Relaxed structures from a DFT study of the reaction Ru(cymene)(chd)* → Ru(cyclo[C(CH(CH3)2)CHCHC(CH2)CHCH])(chd)* + H* on Ru(0001) precovered with 10.1 H per nm²

They can include metastable forms and reference structures, such as a clean host or a free molecule. Learned potentials proposed many of the starting structures, and made any amorphous part.

A slab (H16Ru100), relaxed in rev-vdW-DF2 with the first 50 atoms held:
116
Lattice="13.5531 0 0 -6.7765 11.7373 0 0 0 27.5" pbc="T T F"
Ru 0 1.565 6
Ru 2.711 1.565 6
Ru 5.421 1.565 6
Ru 8.132 1.565 6
Ru 10.842 1.565 6
Ru -1.355 3.912 6
Ru 1.355 3.912 6
Ru 4.066 3.912 6
Ru 6.777 3.912 6
Ru 9.487 3.912 6
Ru -2.711 6.26 6
Ru 0 6.26 6
Ru 2.711 6.26 6
Ru 5.421 6.26 6
Ru 8.132 6.26 6
Ru -4.066 8.607 6
Ru -1.355 8.607 6
Ru 1.355 8.607 6
Ru 4.066 8.607 6
Ru 6.776 8.607 6
Ru -5.421 10.955 6
Ru -2.711 10.955 6
Ru 0 10.955 6
Ru 2.711 10.955 6
Ru 5.421 10.955 6
Ru 1.355 0.782 8.138
Ru 4.066 0.782 8.138
Ru 6.777 0.782 8.138
Ru 9.487 0.782 8.138
Ru 12.198 0.782 8.138
Ru 0 3.13 8.138
Ru 2.711 3.13 8.138
Ru 5.421 3.13 8.138
Ru 8.132 3.13 8.138
Ru 10.843 3.13 8.138
Ru -1.355 5.477 8.138
Ru 1.355 5.477 8.138
Ru 4.066 5.477 8.138
Ru 6.777 5.477 8.138
Ru 9.487 5.477 8.138
Ru -2.711 7.825 8.138
Ru 0 7.825 8.138
Ru 2.711 7.825 8.138
Ru 5.421 7.825 8.138
Ru 8.132 7.825 8.138
Ru -4.066 10.172 8.138
Ru -1.355 10.172 8.138
Ru 1.355 10.172 8.138
Ru 4.066 10.172 8.138
Ru 6.777 10.172 8.138
Ru 1.363 8.603 10.25
Ru -0.001 1.568 10.265
Ru 2.712 1.565 10.259
Ru 5.423 1.568 10.265
Ru 8.133 1.565 10.259
Ru 10.844 1.565 10.262
Ru -1.35 3.909 10.264
Ru 1.361 3.914 10.26
Ru 4.061 3.914 10.261
Ru 6.774 3.909 10.263
Ru 9.489 3.913 10.264
Ru -2.705 6.257 10.267
Ru 0.006 6.261 10.266
Ru 2.712 6.26 10.27
Ru 5.419 6.259 10.257
Ru 8.133 6.26 10.269
Ru -4.064 8.607 10.271
Ru -1.351 8.605 10.264
Ru 4.063 8.606 10.259
Ru 6.777 8.608 10.269
Ru -5.422 10.953 10.27
Ru -2.708 10.954 10.269
Ru 0.003 10.953 10.262
Ru 2.707 10.955 10.262
Ru 5.421 10.955 10.267
Ru 2.713 3.136 12.322
Ru 0.038 3.15 12.346
Ru 5.385 3.152 12.345
Ru 1.365 5.468 12.326
Ru 4.058 5.468 12.325
Ru 0.033 7.831 12.341
Ru 2.704 7.821 12.325
Ru 1.353 10.133 12.342
Ru 1.369 0.811 12.362
Ru 4.053 0.811 12.364
Ru 6.758 0.771 12.393
Ru 9.49 0.759 12.387
Ru 12.222 0.792 12.392
Ru 8.113 3.141 12.389
Ru 10.86 3.142 12.392
Ru -1.315 5.47 12.367
Ru 6.746 5.474 12.363
Ru 9.487 5.481 12.392
Ru -2.685 7.832 12.394
Ru 5.388 7.806 12.361
Ru 8.131 7.823 12.391
Ru 4.047 10.146 12.362
Ru -4.064 10.177 12.393
Ru -1.337 10.159 12.364
Ru 6.779 10.167 12.391
H 0 0.025 13.427
H 5.437 0.016 13.426
H 2.713 0.057 13.432
H 9.483 2.343 13.402
H -1.337 2.362 13.422
H 6.753 2.353 13.411
H -2.692 4.687 13.425
H 8.107 4.685 13.424
H -4.061 7.039 13.428
H -1.296 7.039 13.419
H 6.72 7.015 13.421
H -2.687 9.383 13.434
H 5.367 9.358 13.421
H 8.128 9.389 13.438
H 1.352 11.715 13.41
H 4.051 11.725 13.413
